Relaxed point defects in NdKTe2 (R-3m)

Each is one defect in a periodic cell, named by the atoms that it adds and removes. Nearby atoms may have rearranged, and its site needn't be the most stable one. Unless it was free, the lattice is the bulk crystal's, which may come from another functional.

K in place of one Te atom (K13Nd12Te23, charge +1), relaxed in r2SCAN:
48
Lattice="-9.228 2.6639 -8.1906 -2.307 -9.3237 -8.1906 -11.535 1.332 8.1906" pbc="T T T"
Nd -11.53 -6.658 -16.356
K -11.504 -3.546 -12.438
K -11.622 -6.666 -11.275
Te -6.993 -6.657 -9.903
Te -13.778 -2.718 -9.948
Te -9.264 -2.731 -9.902
Nd -18.458 -5.324 -8.206
Nd -4.621 -5.324 -8.184
Nd -11.54 -1.328 -8.164
Nd -6.922 -1.339 -8.185
Nd -13.898 -5.279 -8.013
Nd -9.197 -5.311 -8.008
Te -13.96 -0.07 -6.498
Te -9.215 -8.005 -6.36
Te -20.781 -4.008 -6.353
Te -16.194 -3.954 -6.399
Te -11.538 -3.977 -6.357
Te -6.882 -3.973 -6.379
Te -4.575 -8 -6.323
Te -9.215 0.04 -6.33
K -11.938 1.091 -4.283
K -6.531 1.133 -4.236
K -11.558 -6.673 -4.065
K -16.166 -6.642 -4.054
K -6.896 -6.633 -4.065
K -13.859 -2.671 -4.057
K -9.195 -2.652 -4.066
K -4.602 -2.663 -4.056
K -16.16 1.321 -4.062
K -18.478 -2.676 -4.04
Te -9.267 -5.35 -1.796
Te -16.168 -1.34 -1.773
Te -11.45 -1.286 -1.775
Te -6.931 -1.261 -1.758
Te -13.757 2.718 -1.777
Te -13.855 -5.336 -1.739
Te -2.3 -1.331 -1.731
Te -18.465 2.656 -1.746
Nd -6.977 -4.031 -0.063
Nd -13.803 0.026 -0.1
Nd -11.533 -3.999 -0.015
Nd -4.611 -0.008 0.025
Nd -9.211 -0.07 0.166
Te -13.825 -2.567 1.675
Te -16.061 1.299 1.679
Te -9.215 -2.722 1.786
Te -11.53 1.332 1.775
K -11.53 -1.345 4.131

K in place of one Te atom (K13Nd12Te23, charge +3), relaxed in r2SCAN:
48
Lattice="-9.228 2.6639 -8.1906 -2.307 -9.3237 -8.1906 -11.535 1.332 8.1906" pbc="T T T"
K -11.535 -3.732 -12.506
Te -13.822 -2.799 -9.955
Te -7.025 -6.644 -9.906
Te -9.278 -2.775 -9.904
K -11.562 -6.565 -9.609
Nd -18.556 -5.322 -8.284
Nd -11.545 -1.335 -8.187
Nd -14.282 -5.092 -7.854
Nd -8.792 -5.083 -7.842
Te -9.35 -7.937 -6.599
Te -11.546 -4.131 -6.587
Te -13.931 -0.053 -6.501
Te -4.623 -7.973 -6.435
Te -20.794 -4.014 -6.439
Te -9.211 -0.022 -6.435
Te -16.428 -3.875 -6.276
Te -6.63 -3.835 -6.278
K -11.721 1.22 -4.322
K -6.693 1.202 -4.304
K -16.173 -6.69 -4.098
K -11.547 -6.671 -4.146
K -6.931 -6.661 -4.138
K -13.813 -2.663 -4.111
K -9.229 -2.678 -4.139
K -16.132 1.359 -4.116
K -4.483 -2.599 -4.022
K -18.575 -2.72 -3.929
Te -9.252 -5.344 -1.859
Te -13.859 -5.364 -1.84
Te -16.128 -1.318 -1.835
Te -11.399 -1.286 -1.816
Te -7.007 -1.265 -1.781
Te -2.311 -1.339 -1.753
Te -18.496 2.662 -1.838
Te -13.724 2.763 -1.801
Nd -11.576 -4.084 -0.095
Nd -16.048 -3.976 -0.074
Nd -6.949 -4.013 -0.127
Nd -13.79 0.029 -0.145
Nd -18.389 0.07 -0.07
Nd -4.618 -0.009 -0.004
Nd -0.029 -0.019 -0.003
Nd -9.234 -0.478 0.29
Te -13.784 -2.58 1.646
Te -16.049 1.336 1.645
Te -11.418 1.395 1.565
Te -9.255 -2.943 1.889
K -11.57 -1.33 4.088

K in place of one Te atom (K13Nd12Te23, charge +2, atomic moments summing to 0.3 μB), relaxed in r2SCAN:
48
Lattice="-9.228 2.6639 -8.1906 -2.307 -9.3237 -8.1906 -11.535 1.332 8.1906" pbc="T T T"
Nd -11.535 -6.662 -16.344
K -11.487 -3.504 -12.462
K -11.73 -6.675 -11.42
Te -7.001 -6.653 -9.895
Te -13.769 -2.75 -9.948
Te -9.266 -2.739 -9.898
Nd -18.479 -5.329 -8.217
Nd -11.531 -1.337 -8.153
Nd -9.106 -5.259 -7.97
Nd -13.976 -5.232 -7.958
Te -13.978 -0.083 -6.53
Te -9.232 -7.986 -6.374
Te -20.769 -4 -6.353
Te -11.532 -4.006 -6.374
Te -6.844 -3.951 -6.356
Te -16.24 -3.938 -6.375
Te -4.561 -8.001 -6.301
Te -9.212 0.041 -6.313
K -11.994 1.047 -4.319
K -6.508 1.13 -4.257
K -11.562 -6.68 -4.057
K -6.903 -6.636 -4.065
K -13.85 -2.665 -4.05
K -9.192 -2.664 -4.063
K -4.582 -2.649 -4.053
K -16.146 1.33 -4.05
K -16.17 -6.658 -4.041
K -18.482 -2.674 -4.017
Te -9.275 -5.354 -1.801
Te -16.162 -1.337 -1.762
Te -11.421 -1.275 -1.775
Te -6.947 -1.237 -1.751
Te -13.724 2.732 -1.779
Te -13.858 -5.344 -1.74
Te -2.305 -1.334 -1.716
Te -18.475 2.653 -1.743
Nd -6.973 -4.027 -0.105
Nd -13.78 0.04 -0.107
Nd -16.13 -3.995 -0.004
Nd -11.545 -4.014 -0.025
Nd -18.447 0.015 -0.002
Nd -4.609 0.005 0.041
Nd -9.206 -0.162 0.219
Te -13.825 -2.551 1.658
Te -16.05 1.295 1.665
Te -9.218 -2.766 1.814
Te -11.498 1.346 1.761
K -11.54 -1.345 4.143

K in place of one Nd atom (K13Nd11Te24, charge -2), relaxed in r2SCAN:
48
Lattice="-9.228 2.6639 -8.1906 -2.307 -9.3237 -8.1906 -11.535 1.332 8.1906" pbc="T T T"
K -11.539 -4.024 -12.335
Te -11.529 -6.66 -9.974
Te -6.931 -6.66 -9.983
Te -13.862 -2.698 -9.959
Te -9.229 -2.679 -9.983
Nd -4.587 -5.376 -8.192
Nd -18.505 -5.343 -8.176
Nd -13.843 -5.331 -8.191
Nd -9.229 -5.332 -8.193
Nd -16.149 -1.337 -8.191
Nd -11.5 -1.299 -8.206
Nd -6.95 -1.289 -8.191
K -9.229 2.661 -8.191
Te -6.933 -4.005 -6.459
Te -9.265 -7.989 -6.435
Te -16.11 -4.001 -6.424
Te -11.547 -4.035 -6.434
Te -13.837 0 -6.44
Te -4.792 -7.905 -6.339
Te -20.577 -3.893 -6.326
Te -9.24 -0.2 -6.339
K -11.501 1.352 -4.15
K -6.998 -6.645 -4.073
K -9.255 -2.742 -4.074
K -4.7 -2.715 -4.13
K -18.37 -2.62 -4.063
K -13.818 -2.593 -4.12
K -16.074 1.313 -4.121
K -6.945 1.338 -4.143
K -16.125 -6.676 -4.049
K -11.573 -6.687 -4.044
Te -13.832 -5.133 -1.855
Te -2.493 -1.442 -1.867
Te -18.28 2.571 -1.854
Te -9.235 -5.334 -1.754
Te -11.526 -1.301 -1.761
Te -6.959 -1.337 -1.769
Te -13.807 2.654 -1.759
Te -16.139 -1.327 -1.733
Nd -11.573 -4.035 0.014
Nd -13.842 -0.002 0
Nd -9.229 -0.005 -0.003
Nd -4.565 0.009 -0.016
Te -13.843 -2.654 1.791
Te -9.208 -2.636 1.767
Te -16.141 1.324 1.789
Te -11.541 1.323 1.78
K -11.531 -1.311 4.142

Nd in place of one Te atom (K12Nd13Te23, charge +1), relaxed in r2SCAN:
48
Lattice="-9.228 2.6639 -8.1906 -2.307 -9.3237 -8.1906 -11.535 1.332 8.1906" pbc="T T T"
K -11.521 -3.806 -12.618
Te -6.83 -6.693 -9.931
Te -9.445 -2.927 -9.869
Te -13.733 -2.798 -9.937
Nd -11.911 -5.487 -9.185
Nd -18.502 -5.365 -8.261
Nd -11.522 -1.296 -8.108
Nd -8.875 -5.358 -7.899
Nd -14.479 -5.109 -7.867
Te -9.243 -8.112 -6.49
Te -20.8 -3.99 -6.47
Te -4.591 -8.023 -6.441
Te -11.538 -4.098 -6.42
Te -13.874 -0.047 -6.434
Te -9.184 -0.019 -6.41
Te -6.663 -3.923 -6.331
Te -16.57 -3.788 -6.219
K -9.176 -2.703 -4.156
K -11.606 1.284 -4.166
K -11.507 -6.753 -4.144
K -16.162 -6.681 -4.122
K -6.884 -6.701 -4.123
K -13.898 -2.701 -4.12
K -4.443 -2.664 -4.1
K -16.176 1.279 -4.125
K -6.856 1.367 -4.082
K -18.675 -2.64 -3.93
Te -9.203 -5.367 -1.867
Te -11.488 -1.366 -1.884
Te -6.797 -1.407 -1.893
Te -13.936 2.685 -1.866
Te -13.82 -5.392 -1.845
Te -16.176 -1.355 -1.827
Te -2.251 -1.39 -1.78
Te -18.506 2.581 -1.812
Nd -13.844 0.03 -0.179
Nd -11.517 -4.066 -0.132
Nd -6.926 -4.041 -0.057
Nd -9.099 -0.297 -0.084
Nd -16.057 -4.009 -0.046
Nd -18.441 -0.039 -0.012
Nd -4.557 -0.047 -0.035
Nd -20.715 3.964 -0.019
Te -11.284 1.442 1.341
Te -13.73 -2.565 1.638
Te -9.229 -2.731 1.713
Te -16.102 1.315 1.712
K -11.51 -1.378 4.069

Nd in place of one Te atom (K12Nd13Te23, charge +3, atomic moments summing to 1.1 μB), loosely relaxed in r2SCAN:
48
Lattice="-9.228 2.6639 -8.1906 -2.307 -9.3237 -8.1906 -11.535 1.332 8.1906" pbc="T T T"
K -11.583 -3.777 -12.6
Te -6.817 -6.648 -9.956
Te -13.687 -2.945 -9.89
Te -9.445 -2.93 -9.853
Nd -11.562 -5.659 -8.935
Nd -18.616 -5.339 -8.27
Nd -9.256 2.638 -8.174
Nd -11.542 -1.318 -8.054
Nd -14.495 -5.184 -7.877
Nd -8.598 -5.167 -7.872
Te -9.465 -7.935 -6.832
Te -13.945 -0.011 -6.468
Te -4.667 -7.989 -6.45
Te -20.831 -4.005 -6.433
Te -9.188 -0.014 -6.389
Te -11.56 -4.038 -6.336
Te -16.561 -3.855 -6.23
Te -6.516 -3.82 -6.223
K -9.165 -2.708 -4.153
K -11.694 1.288 -4.223
K -6.71 1.264 -4.193
K -16.219 1.362 -4.171
K -16.128 -6.713 -4.106
K -11.524 -6.734 -4.148
K -6.888 -6.647 -4.112
K -13.96 -2.688 -4.129
K -4.347 -2.646 -4.037
K -18.669 -2.642 -3.942
Te -13.833 -5.407 -1.851
Te -9.212 -5.371 -1.861
Te -11.525 -1.398 -1.949
Te -6.853 -1.432 -1.883
Te -13.94 2.731 -1.854
Te -16.205 -1.319 -1.838
Te -18.543 2.604 -1.814
Te -2.269 -1.394 -1.737
Nd -13.83 0.008 -0.218
Nd -11.563 -4.111 -0.136
Nd -6.928 -4.069 -0.08
Nd -15.992 -3.978 -0.065
Nd -9.219 -0.518 -0.068
Nd -4.589 -0.028 -0.072
Nd -18.383 0.05 0.021
Te -11.274 1.402 1.32
Te -13.709 -2.554 1.624
Te -16.036 1.333 1.671
Te -9.25 -2.845 1.768
K -11.529 -1.363 4.061

Nd in place of one Te atom (K12Nd13Te23, charge +5), loosely relaxed in r2SCAN:
48
Lattice="-9.228 2.6639 -8.1906 -2.307 -9.3237 -8.1906 -11.535 1.332 8.1906" pbc="T T T"
K -11.551 -3.8 -12.509
Te -6.948 -6.617 -9.924
Te -13.745 -2.895 -9.894
Te -9.325 -2.765 -9.865
Nd -11.597 -6.412 -8.462
Nd -18.629 -5.328 -8.307
Nd -11.54 -1.248 -8.172
Nd -9.247 2.652 -8.182
Nd -8.553 -4.97 -7.916
Nd -14.547 -5.037 -7.845
Te -9.474 -7.869 -6.866
Te -4.66 -7.977 -6.467
Te -11.551 -4.157 -6.546
Te -20.806 -4.01 -6.45
Te -13.931 -0.008 -6.507
Te -9.217 -0.029 -6.424
Te -16.579 -3.808 -6.23
Te -6.522 -3.799 -6.242
K -6.737 1.245 -4.261
K -11.675 1.272 -4.277
K -9.194 -2.685 -4.155
K -16.2 -6.681 -4.088
K -11.517 -6.717 -4.099
K -6.867 -6.645 -4.125
K -13.912 -2.641 -4.121
K -16.157 1.341 -4.141
K -4.37 -2.632 -4.046
K -18.681 -2.665 -3.915
Te -13.851 -5.394 -1.886
Te -9.211 -5.355 -1.881
Te -11.496 -1.357 -1.913
Te -6.909 -1.347 -1.861
Te -18.517 2.647 -1.861
Te -2.265 -1.351 -1.788
Te -16.2 -1.33 -1.842
Te -13.769 2.751 -1.811
Nd -6.913 -4.016 -0.154
Nd -13.883 -0.028 -0.223
Nd -11.589 -4.138 -0.143
Nd -15.969 -3.997 -0.08
Nd -4.538 -0.036 -0.096
Nd -9.255 -0.666 0.023
Nd -18.376 0.133 -0.031
Te -11.332 1.41 1.405
Te -13.73 -2.57 1.626
Te -16.017 1.35 1.649
Te -9.238 -2.958 1.823
K -11.529 -1.38 4.063

Nd in place of one Te atom (K12Nd13Te23, charge -1), relaxed in r2SCAN:
48
Lattice="-9.228 2.6639 -8.1906 -2.307 -9.3237 -8.1906 -11.535 1.332 8.1906" pbc="T T T"
K -11.498 -3.97 -12.311
Te -13.786 -2.653 -9.973
Te -6.926 -6.645 -9.944
Te -9.227 -2.675 -9.943
Nd -9.294 -5.372 -8.17
Nd -18.395 -5.295 -8.224
Nd -11.518 -1.304 -8.231
Nd -13.989 -5.008 -7.844
Te -4.556 -7.978 -6.456
Te -20.771 -3.998 -6.464
Te -6.916 -3.996 -6.464
Te -13.917 -0.045 -6.51
Te -9.176 0.04 -6.468
Te -9.06 -7.966 -6.348
Te -11.461 -3.868 -6.335
Te -16.311 -3.847 -6.279
K -11.711 1.213 -4.551
K -16.127 -6.635 -4.098
K -11.48 -6.642 -4.143
K -6.811 -6.618 -4.083
K -4.556 -2.668 -4.143
K -13.805 -2.605 -4.065
K -9.154 -2.596 -4.1
K -16.09 1.353 -4.083
K -6.887 1.365 -4.114
K -18.558 -2.702 -4.002
Te -9.224 -5.322 -1.86
Te -6.823 -1.326 -1.873
Te -13.797 -5.289 -1.832
Te -16.126 -1.313 -1.823
Te -2.261 -1.303 -1.806
Te -18.407 2.677 -1.82
Te -11.411 -1.239 -1.726
Te -13.695 2.73 -1.732
Nd -10.638 1.837 -1.493
Nd -13.771 -7.949 -0.078
Nd -6.999 -3.984 -0.081
Nd -16.122 -3.969 -0.019
Nd -11.475 -3.965 -0.008
Nd -18.412 0.019 -0.016
Nd -13.877 -0.002 -0.041
Nd -4.587 -0.01 -0.047
Nd -8.933 -0.25 0.236
Te -11.358 1.4 1.581
Te -13.809 -2.651 1.76
Te -16.112 1.363 1.772
Te -9.204 -2.822 1.891
K -11.5 -1.31 4.076

Nd in place of one Te atom (K12Nd13Te23, charge -3), loosely relaxed in r2SCAN:
48
Lattice="-9.228 2.6639 -8.1906 -2.307 -9.3237 -8.1906 -11.535 1.332 8.1906" pbc="T T T"
K -11.522 -3.848 -12.421
Te -6.958 -6.662 -9.983
Nd -11.518 -6.633 -10.048
Te -13.817 -2.681 -9.994
Te -9.247 -2.692 -9.986
Nd -18.379 -5.333 -8.214
Nd -4.695 -5.339 -8.212
Nd -11.548 -1.409 -8.211
Nd -6.972 -1.398 -8.213
Nd -13.694 -5.381 -8.098
Nd -9.435 -5.447 -8.125
Te -20.764 -3.996 -6.463
Te -13.869 -0.018 -6.46
Te -4.612 -7.998 -6.442
Te -16.125 -3.988 -6.412
Te -6.958 -4.017 -6.414
Te -9.233 0.002 -6.447
Te -9.141 -8.05 -6.251
Te -11.543 -3.891 -6.251
K -11.663 1.252 -4.219
K -6.788 1.265 -4.23
K -11.533 -6.66 -4.103
K -6.87 -6.651 -4.08
K -16.169 -6.644 -4.077
K -18.482 -2.673 -4.109
K -4.612 -2.663 -4.094
K -13.868 -2.648 -4.075
K -9.197 -2.621 -4.079
K -16.147 1.297 -4.08
Te -13.84 -5.315 -1.768
Te -9.221 -5.325 -1.798
Te -16.151 -1.334 -1.768
Te -11.508 -1.31 -1.798
Te -6.921 -1.301 -1.805
Te -2.316 -1.337 -1.751
Te -18.443 2.66 -1.767
Te -13.804 2.68 -1.798
Nd -13.825 -7.981 -0.028
Nd -6.929 -4.001 -0.031
Nd -11.497 -3.927 -0.02
Nd -4.684 0.026 -0.018
Nd -13.747 0.054 -0.026
Nd -9.2 0.171 0.082
Te -13.845 -2.636 1.717
Te -16.128 1.316 1.713
Te -9.207 -2.637 1.77
Te -11.606 1.294 1.914
K -11.527 -1.351 4.113

Nd in place of one Te atom (K12Nd13Te23, charge +2, atomic moments summing to 0.8 μB), relaxed in r2SCAN:
48
Lattice="-9.228 2.6639 -8.1906 -2.307 -9.3237 -8.1906 -11.535 1.332 8.1906" pbc="T T T"
K -11.59 -3.702 -12.736
Te -6.918 -6.702 -9.95
Te -9.31 -2.864 -9.874
Te -13.769 -2.846 -9.93
Nd -11.538 -5.183 -9.697
Nd -18.575 -5.345 -8.231
Nd -9.231 2.627 -8.194
Nd -11.539 -1.317 -8.144
Nd -8.736 -5.381 -7.803
Nd -14.34 -5.348 -7.82
Te -11.542 -4.233 -6.635
Te -4.627 -8.013 -6.456
Te -9.24 -8.108 -6.444
Te -20.807 -3.989 -6.435
Te -13.87 -0.077 -6.444
Te -9.223 -0.046 -6.415
Te -16.433 -3.856 -6.275
Te -6.617 -3.887 -6.276
K -11.606 1.283 -4.167
K -11.525 -6.753 -4.125
K -16.177 -6.724 -4.085
K -6.894 -6.7 -4.106
K -13.84 -2.717 -4.128
K -9.215 -2.71 -4.134
K -16.16 1.283 -4.119
K -6.863 1.269 -4.148
K -18.597 -2.633 -4.031
K -4.477 -2.62 -4.037
Te -11.511 -1.332 -1.867
Te -13.816 -5.39 -1.831
Te -9.212 -5.367 -1.837
Te -16.186 -1.355 -1.836
Te -6.907 -1.361 -1.819
Te -2.268 -1.397 -1.762
Te -18.493 2.602 -1.792
Te -13.862 2.709 -1.809
Nd -16.049 -4.009 -0.093
Nd -11.513 -4.016 -0.113
Nd -13.861 0.015 -0.141
Nd -6.951 -4.022 -0.045
Nd -9.225 -0.13 -0.029
Nd -4.597 -0.076 -0.026
Nd -18.427 -0.017 0.005
Te -13.785 -2.565 1.609
Te -9.23 -2.696 1.704
Te -11.521 1.24 1.719
Te -16.126 1.329 1.707
K -11.519 -1.387 4.074

Nd in place of one Te atom (K12Nd13Te23, charge +4, atomic moments summing to 0.5 μB), loosely relaxed in r2SCAN:
48
Lattice="-9.228 2.6639 -8.1906 -2.307 -9.3237 -8.1906 -11.535 1.332 8.1906" pbc="T T T"
K -11.491 -3.786 -12.557
Te -6.889 -6.67 -9.956
Te -15.739 -6.499 -9.853
Te -9.36 -2.812 -9.865
Te -13.767 -3.052 -9.804
Nd -12.51 -6.01 -9.278
Nd -18.599 -5.294 -8.262
Nd -11.518 -1.322 -8.151
Nd -8.768 -5.232 -7.983
Nd -14.534 -4.984 -7.31
Te -9.275 -8.001 -6.622
Te -11.547 -4.268 -6.643
Te -4.57 -8.001 -6.465
Te -20.81 -3.977 -6.508
Te -13.909 -0.095 -6.505
Te -9.183 -0.038 -6.457
Te -6.659 -3.924 -6.356
Te -16.75 -3.694 -6.07
K -11.632 1.207 -4.373
K -6.878 -6.7 -4.169
K -9.183 -2.706 -4.182
K -16.104 1.331 -4.155
K -6.816 1.308 -4.203
K -11.465 -6.745 -4.139
K -4.449 -2.655 -4.132
K -16.227 -6.748 -4.028
K -13.846 -2.605 -4.047
K -18.718 -2.544 -3.839
Te -13.818 -5.379 -1.914
Te -9.189 -5.372 -1.896
Te -6.841 -1.403 -1.868
Te -11.403 -1.25 -1.887
Te -18.441 2.616 -1.853
Te -2.282 -1.43 -1.794
Te -16.115 -1.298 -1.819
Nd -11.542 -4.055 -0.174
Nd -16 -4.008 -0.097
Nd -6.967 -4.023 -0.103
Nd -13.788 -0.009 -0.133
Nd -9.09 -0.401 0.032
Nd -18.383 0.042 -0.037
Nd -4.548 -0.043 -0.043
Te -11.281 1.424 1.457
Te -13.725 -2.59 1.626
Te -16.032 1.364 1.651
Te -9.247 -2.798 1.759
K -11.513 -1.338 4.056
Nd -11.533 1.298 8.124

Nd in place of one Te atom (K12Nd13Te23, charge -2, atomic moments summing to 1.6 μB), loosely relaxed in r2SCAN:
48
Lattice="-9.228 2.6639 -8.1906 -2.307 -9.3237 -8.1906 -11.535 1.332 8.1906" pbc="T T T"
K -11.51 -3.668 -12.544
Nd -11.587 -6.374 -10.279
Te -13.776 -2.727 -9.99
Te -9.273 -2.723 -9.972
Te -6.971 -6.669 -9.945
Nd -18.396 -5.336 -8.215
Nd -4.662 -5.33 -8.204
Nd -11.541 -1.382 -8.189
Nd -6.961 -1.39 -8.205
Nd -9.357 -5.405 -8.058
Nd -13.761 -5.34 -8.006
Te -13.91 -0.053 -6.464
Te -4.591 -8.007 -6.394
Te -20.781 -4.008 -6.441
Te -16.205 -3.985 -6.382
Te -6.896 -3.989 -6.391
Te -9.227 0.021 -6.405
Te -9.168 -8.068 -6.277
Te -11.535 -3.917 -6.24
K -11.739 1.189 -4.262
K -6.734 1.235 -4.234
K -16.179 -6.652 -4.082
K -11.536 -6.677 -4.077
K -6.878 -6.647 -4.083
K -18.501 -2.696 -4.077
K -13.873 -2.654 -4.063
K -4.592 -2.662 -4.086
K -9.178 -2.626 -4.077
K -16.14 1.289 -4.059
Te -13.844 -5.318 -1.778
Te -9.225 -5.331 -1.816
Te -16.155 -1.337 -1.778
Te -11.47 -1.285 -1.799
Te -6.913 -1.307 -1.78
Te -2.306 -1.342 -1.757
Te -18.447 2.652 -1.772
Te -13.747 2.697 -1.802
Nd -13.771 0.055 -0.056
Nd -13.83 -7.989 -0.027
Nd -11.508 -3.953 -0.029
Nd -6.942 -4.041 -0.035
Nd -4.643 -0.005 -0.001
Nd -9.193 0.063 0.111
Te -13.845 -2.584 1.672
Te -16.121 1.302 1.703
Te -9.23 -2.708 1.786
Te -11.58 1.274 1.884
K -11.528 -1.372 4.112

Nd in place of one K atom (K11Nd13Te24, charge +2), loosely relaxed in r2SCAN:
48
Lattice="-9.228 2.6639 -8.1906 -2.307 -9.3237 -8.1906 -11.535 1.332 8.1906" pbc="T T T"
K -11.511 -4.033 -12.291
Te -11.529 -6.658 -9.875
Te -6.968 -6.683 -9.903
Te -13.796 -2.686 -9.908
Te -9.269 -2.697 -9.901
Nd -18.443 -5.33 -8.249
Nd -11.532 -1.307 -8.155
Nd -13.85 -5.328 -8.14
Nd -9.228 -5.332 -8.137
Te -4.561 -7.972 -6.486
Te -20.762 -3.999 -6.514
Te -16.202 -3.977 -6.464
Te -6.876 -3.974 -6.457
Te -9.181 0.029 -6.485
Te -13.868 -0.016 -6.426
Te -9.318 -7.932 -6.197
Te -11.523 -4.109 -6.196
K -16.273 -6.667 -4.093
Nd -11.533 -6.661 -4.099
K -6.794 -6.656 -4.104
K -18.485 -2.683 -4.098
K -4.612 -2.667 -4.099
K -13.88 -2.598 -4.103
K -9.159 -2.558 -4.102
K -16.107 1.265 -4.097
K -11.501 1.35 -4.098
K -6.94 1.367 -4.099
Te -13.743 -5.388 -2.004
Te -9.317 -5.384 -2.005
Te -18.459 2.775 -2.003
Te -16.115 -1.316 -1.773
Te -2.352 -1.357 -1.738
Te -11.523 -1.274 -1.731
Te -6.917 -1.283 -1.715
Te -13.785 2.641 -1.733
Nd -11.526 -3.987 -0.057
Nd -16.171 -3.982 -0.041
Nd -6.9 -3.987 -0.034
Nd -18.453 -0.026 -0.043
Nd -13.857 -0.01 0.027
Nd -4.592 -0.012 0.038
Nd -9.229 -0.011 0.051
Te -13.84 -2.711 1.708
Te -9.237 -2.726 1.725
Te -16.187 1.354 1.709
Te -11.443 1.383 1.998
K -11.598 -1.441 4.097
Nd -11.529 1.331 8.13

Te in place of one Nd atom (K23Nd22Te47, charge +1), relaxed in r2SCAN:
92
Lattice="-13.8421 2.6639 -8.1906 0 -2.6639 -16.3813 -11.535 -11.9876 0" pbc="T T T"
Te -23.176 -10.72 -22.877
Te -13.844 -2.536 -22.871
K -20.775 -9.33 -20.463
K -16.155 -9.32 -20.474
K -18.462 -5.327 -20.471
K -13.835 -5.313 -20.462
K -11.519 -1.334 -20.461
Te -13.83 -8.006 -18.162
Te -9.237 -8.006 -18.156
Te -16.143 -3.998 -18.152
Te -6.897 -4.003 -18.153
Te -13.839 -0.001 -18.157
Te -20.762 -11.983 -18.144
Te -16.148 -11.989 -18.142
Te -18.46 -7.99 -18.15
Te -11.527 -3.99 -18.147
Nd -23.082 -10.654 -16.378
Nd -18.46 -10.645 -16.383
Nd -13.863 -10.621 -16.384
Nd -9.213 -10.631 -16.38
Nd -20.763 -6.657 -16.38
Nd -16.154 -6.656 -16.386
Nd -11.541 -6.651 -16.378
Nd -6.923 -6.656 -16.373
Nd -13.842 -2.654 -16.379
Nd -9.232 -2.656 -16.377
Nd -4.646 -2.656 -16.37
Te -13.73 -13.379 -14.682
Te -20.766 -9.327 -14.61
Te -16.141 -9.337 -14.603
Te -11.537 -9.325 -14.619
Te -6.926 -9.341 -14.605
Te -18.448 -5.333 -14.618
Te -13.843 -5.325 -14.62
Te -9.227 -5.326 -14.619
Te -4.616 -5.331 -14.612
Te -16.148 -1.331 -14.609
Te -11.526 -1.333 -14.607
Te -6.905 -1.325 -14.597
K -16.137 -11.989 -12.278
K -11.531 -11.972 -12.268
K -23.063 -7.991 -12.298
K -18.455 -7.984 -12.287
K -13.839 -7.98 -12.284
K -9.231 -7.986 -12.28
K -16.143 -4.002 -12.289
K -11.535 -4.006 -12.285
K -6.921 -4.003 -12.282
K -2.312 -3.996 -12.271
K -13.843 -0.013 -12.301
K -9.239 0.003 -12.289
Te -18.47 -10.661 -9.968
Te -13.848 -10.652 -9.962
Te -9.225 -10.656 -9.962
Te -20.758 -6.657 -9.957
Te -6.925 -6.654 -9.951
Te -13.837 -2.662 -9.951
Te -4.609 -2.659 -9.96
Te -18.448 -2.646 -9.965
Te -9.234 -2.649 -9.965
Te -16.148 -6.661 -9.95
Te -11.53 -6.662 -9.949
Te -11.646 1.391 -9.887
Nd -20.731 -9.33 -8.196
Nd -16.142 -9.33 -8.192
Nd -11.531 -9.333 -8.19
Nd -18.451 -5.331 -8.196
Nd -13.833 -5.336 -8.192
Nd -9.219 -5.331 -8.183
Nd -4.611 -5.328 -8.189
Nd -16.161 -1.358 -8.189
Nd -11.512 -1.366 -8.184
Nd -6.914 -1.342 -8.185
Nd -2.293 -1.333 -8.193
Te -11.536 -11.987 -6.413
Te -18.476 -7.985 -6.416
Te -13.847 -7.996 -6.423
Te -9.232 -7.989 -6.417
Te -16.137 -3.98 -6.413
Te -11.543 -3.981 -6.407
Te -6.914 -3.997 -6.419
Te -9.225 0.001 -6.425
Te -4.611 -0.003 -6.426
K -13.854 -10.651 -4.109
K -11.54 -6.673 -4.106
K -6.912 -6.66 -4.098
K -9.218 -2.667 -4.094
K -4.598 -2.657 -4.107
K -6.919 1.332 -4.093
Te -11.532 -9.451 -1.696
Te -2.199 -1.265 -1.691
Te 0 -0.001 0
